Relaxed structures: Cmcm Ta3N5(110) on Cmc21 Bi2SiO5(100)

1 cell of Ta3N5(110) on 2 of Bi2SiO5(100), with [1-10] along [010]; the film is strained by +3.4% and −0.1% in the plane and −1.1% along its normal. The learned potential PET-MAD placed the film on the substrate, for up to three pairs of terminations. DFT then relaxed up to 6 Å on each side of the interface, with the rest of the substrate held and the rest of the film rigid, and the same atoms of each slab alone.

The interface (24 Bi, 70 N, 60 O, 12 Si and 42 Ta atoms), relaxed in r2SCAN+rVV10:
208
Lattice="0 5.467 0 -10.6202 0 0 0 0 60.48" pbc="T T F"
O -6.288 0.545 6.507
O -0.978 0.545 6.507
O -8.944 4.925 6.507
O -3.634 4.925 6.507
Bi -8.044 0.997 7.496
Bi -2.734 0.997 7.496
Bi -5.391 4.471 7.494
Bi -0.081 4.471 7.494
O -10.123 0.622 8.932
O -4.813 0.622 8.932
O -7.466 4.851 8.934
O -2.156 4.851 8.934
O -6.48 2.574 9.838
O -1.17 2.574 9.838
O -9.137 2.9 9.838
O -3.826 2.9 9.838
Si -10.352 1.761 10.05
Si -5.041 1.761 10.05
Si -7.697 3.71 10.05
Si -2.386 3.71 10.05
O -10.281 1.185 11.556
O -4.971 1.185 11.556
O -7.626 4.289 11.553
O -2.316 4.289 11.553
Bi -7.944 1.211 12.568
Bi -2.634 1.211 12.568
Bi -10.599 4.256 12.568
Bi -5.289 4.256 12.568
O -6.515 0.052 13.851
O -1.204 0.052 13.851
O -9.17 2.681 13.863
O -3.86 2.681 13.863
O -6.515 2.786 13.863
O -1.204 2.786 13.863
O -9.17 5.415 13.851
O -3.86 5.415 13.851
Bi -10.599 1.523 15.146
Bi -5.289 1.523 15.146
Bi -7.944 3.944 15.146
Bi -2.634 3.944 15.146
O -7.573 1.783 16.251
O -2.263 1.783 16.251
O -10.228 3.684 16.251
O -4.918 3.684 16.251
O -9.098 0.13 17.641
O -3.788 0.13 17.641
Si -7.682 0.979 17.641
Si -2.372 0.979 17.641
Si -10.337 4.488 17.641
Si -5.027 4.488 17.641
O -6.443 5.337 17.641
O -1.133 5.337 17.641
O -7.573 1.783 19.03
O -2.263 1.783 19.03
O -10.228 3.684 19.03
O -4.918 3.684 19.03
Bi -10.599 1.523 20.136
Bi -5.289 1.523 20.136
Bi -7.944 3.944 20.136
Bi -2.634 3.944 20.136
O -6.515 0.052 21.43
O -1.204 0.052 21.43
O -9.17 2.681 21.418
O -3.86 2.681 21.418
O -6.515 2.786 21.418
O -1.204 2.786 21.418
O -9.17 5.415 21.43
O -3.86 5.415 21.43
Bi -7.944 1.211 22.713
Bi -2.634 1.211 22.713
Bi -10.599 4.256 22.713
Bi -5.289 4.256 22.713
O -4.89 1.113 23.704
O -2.366 4.207 23.684
O -10.347 0.991 23.775
O -7.589 4.617 23.947
Si -10.352 1.725 25.206
Si -5.052 1.769 25.168
O -6.45 2.641 25.19
O -9.112 2.824 25.16
Si -2.372 3.641 25.195
Si -7.713 3.688 25.251
O -1.121 2.574 25.416
O -3.769 2.786 25.453
O -2.071 4.844 26.248
O -5.212 0.69 26.354
O -10.046 0.805 26.496
O -7.74 4.339 26.733
Bi -7.367 0.761 27.611
Bi -10.568 4.605 27.7
Bi -3.297 0.411 27.781
O -3.462 3.919 28.358
O -9.021 0.09 28.907
O -1.378 0.107 28.892
O -5.932 5.304 28.918
Bi -5.242 3.186 29.031
N -7.275 1.801 30.277
N -0.206 1.976 30.367
N -3.648 1.245 30.466
Ta -9.223 0.916 30.754
Ta -1.763 0.38 30.87
Ta -6.033 0.308 30.964
N -5.187 3.86 31.146
N -10.476 4.959 31.326
N -2.354 4.053 31.529
N -7.662 4.907 31.508
Ta -7.136 3.082 31.919
Ta -0.51 3.229 31.87
Ta -3.694 2.551 31.999
N -8.995 2.223 32.319
N -5.584 1.518 32.467
N -1.885 1.536 32.491
N -7.125 3.252 33.908
N -0.283 3.269 33.897
N -3.735 2.605 34.108
Ta -9.046 2.195 34.327
Ta -5.726 1.641 34.508
Ta -1.706 1.642 34.505
N -10.448 0.806 34.815
N -7.617 0.8 34.824
N -5.128 5.36 35.145
N -2.311 5.369 35.149
Ta -0.437 4.538 35.448
Ta -7.003 4.542 35.454
Ta -3.718 3.943 35.674
N -9.031 3.574 35.815
N -5.567 2.89 36.071
N -1.861 2.901 36.071
N -7.18 4.65 37.463
N -0.261 4.648 37.459
N -3.719 3.968 37.718
Ta -9.036 3.601 37.859
Ta -5.751 2.999 38.078
Ta -1.691 3.006 38.082
N -10.431 2.174 38.385
N -7.616 2.168 38.375
N -5.129 1.273 38.738
N -2.312 1.274 38.73
Ta -7.003 0.444 39.037
Ta -0.437 0.44 39.031
Ta -3.718 5.312 39.257
N -9.031 4.943 39.398
N -5.567 4.259 39.654
N -1.861 4.269 39.654
N -0.261 0.55 41.042
N -7.18 0.552 41.046
N -3.719 5.337 41.3
Ta -9.036 4.969 41.442
Ta -5.751 4.368 41.661
Ta -1.691 4.375 41.665
N -10.431 3.543 41.968
N -7.616 3.537 41.958
N -5.129 2.642 42.321
N -2.312 2.643 42.313
Ta -7.003 1.813 42.62
Ta -0.437 1.809 42.614
Ta -3.718 1.214 42.839
N -9.031 0.845 42.98
N -5.567 0.161 43.237
N -1.861 0.171 43.237
N -7.18 1.921 44.629
N -0.261 1.919 44.625
N -3.719 1.239 44.883
Ta -9.036 0.871 45.025
Ta -5.751 0.27 45.244
Ta -1.691 0.277 45.248
N -7.616 4.906 45.54
N -10.431 4.912 45.55
N -5.129 4.011 45.904
N -2.312 4.012 45.896
Ta -7.003 3.182 46.203
Ta -0.437 3.178 46.196
Ta -3.718 2.583 46.422
N -9.031 2.214 46.563
N -5.567 1.53 46.82
N -1.861 1.54 46.819
N -7.18 3.29 48.212
N -0.261 3.288 48.207
N -3.719 2.608 48.466
Ta -9.036 2.24 48.608
Ta -5.751 1.639 48.827
Ta -1.691 1.646 48.831
N -10.431 0.813 49.133
N -7.616 0.808 49.123
N -5.122 5.365 49.401
N -2.31 5.369 49.4
Ta -6.984 4.538 49.746
Ta -0.447 4.541 49.745
Ta -3.718 3.947 49.958
N -9.035 3.559 50.178
N -5.573 2.912 50.419
N -1.862 2.915 50.421
N -7.157 4.792 51.727
N -0.284 4.798 51.727
N -3.721 4.113 51.973
Ta -9.03 3.596 52.27
Ta -5.748 3.037 52.518
Ta -1.69 3.041 52.521
N -10.448 2.284 52.815
N -7.607 2.278 52.809
N -5.068 1.387 53.113
N -2.367 1.389 53.114
Ta -7.039 0.326 53.281
Ta -0.404 0.329 53.282
Ta -3.722 5.313 53.428
N -9.03 5.168 53.656
N -5.572 4.482 53.966
N -1.867 4.487 53.967

The strained slab of Cmcm Ta3N5(110) alone (70 N and 42 Ta atoms), relaxed in r2SCAN+rVV10:
112
Lattice="0 5.467 0 -10.6202 0 0 0 0 38.4" pbc="T T F"
N -7.186 1.74 7.37
N -0.262 1.739 7.369
N -3.724 1.072 7.717
Ta -9.034 0.924 7.906
Ta -5.727 0.418 8.064
Ta -1.721 0.419 8.063
N -10.393 4.845 8.266
N -7.675 4.845 8.27
N -5.149 3.938 8.535
N -2.299 3.938 8.533
Ta -6.988 3.189 8.839
Ta -0.46 3.189 8.836
Ta -3.724 2.616 9.085
N -9.035 2.096 9.377
N -5.611 1.426 9.616
N -1.836 1.425 9.616
N -7.179 3.295 10.916
N -0.271 3.297 10.912
N -3.723 2.631 11.16
Ta -9.035 2.243 11.381
Ta -5.776 1.65 11.604
Ta -1.674 1.652 11.604
N -10.441 0.833 11.923
N -7.631 0.832 11.923
N -5.139 5.382 12.229
N -2.314 5.386 12.227
Ta -7.01 4.561 12.512
Ta -0.444 4.557 12.505
Ta -3.724 3.962 12.731
N -9.038 3.593 12.872
N -5.574 2.909 13.129
N -1.867 2.919 13.128
N -7.187 4.669 14.521
N -0.268 4.667 14.516
N -3.725 3.987 14.775
Ta -9.043 3.619 14.916
Ta -5.757 3.018 15.136
Ta -1.698 3.025 15.14
N -10.438 2.192 15.442
N -7.622 2.187 15.432
N -5.136 1.292 15.795
N -2.318 1.293 15.788
Ta -7.01 0.463 16.094
Ta -0.444 0.459 16.088
Ta -3.724 5.331 16.314
N -9.038 4.962 16.455
N -5.574 4.278 16.711
N -1.867 4.288 16.711
N -7.187 0.571 18.103
N -0.268 0.569 18.099
N -3.725 5.356 18.358
Ta -9.043 4.988 18.499
Ta -5.757 4.387 18.718
Ta -1.698 4.394 18.723
N -10.438 3.561 19.025
N -7.622 3.556 19.015
N -5.136 2.661 19.378
N -2.318 2.662 19.37
Ta -7.01 1.832 19.677
Ta -0.444 1.828 19.671
Ta -3.724 1.232 19.897
N -9.038 0.864 20.038
N -5.574 0.179 20.294
N -1.867 0.19 20.294
N -7.187 1.94 21.686
N -0.268 1.938 21.682
N -3.725 1.258 21.941
Ta -9.043 0.89 22.082
Ta -5.757 0.289 22.301
Ta -1.698 0.295 22.305
N -10.438 4.93 22.608
N -7.622 4.925 22.598
N -5.136 4.03 22.961
N -2.318 4.03 22.953
Ta -7.01 3.201 23.26
Ta -0.444 3.197 23.254
Ta -3.724 2.601 23.48
N -9.038 2.233 23.62
N -5.574 1.548 23.877
N -1.867 1.559 23.877
N -7.187 3.308 25.269
N -0.268 3.306 25.265
N -3.725 2.626 25.523
Ta -9.043 2.259 25.665
Ta -5.757 1.658 25.884
Ta -1.698 1.664 25.888
N -10.438 0.832 26.191
N -7.622 0.826 26.18
N -5.129 5.384 26.458
N -2.316 5.388 26.457
Ta -6.99 4.556 26.803
Ta -0.454 4.56 26.802
Ta -3.725 3.966 27.015
N -9.042 3.578 27.235
N -5.579 2.931 27.476
N -1.869 2.933 27.478
N -7.164 4.81 28.784
N -0.291 4.816 28.784
N -3.727 4.132 29.03
Ta -9.037 3.615 29.327
Ta -5.755 3.056 29.576
Ta -1.696 3.06 29.578
N -10.455 2.303 29.872
N -7.614 2.297 29.866
N -5.075 1.406 30.17
N -2.374 1.408 30.171
Ta -7.046 0.345 30.338
Ta -0.411 0.348 30.339
Ta -3.729 5.332 30.486
N -9.037 5.187 30.714
N -5.579 4.501 31.024
N -1.874 4.506 31.025
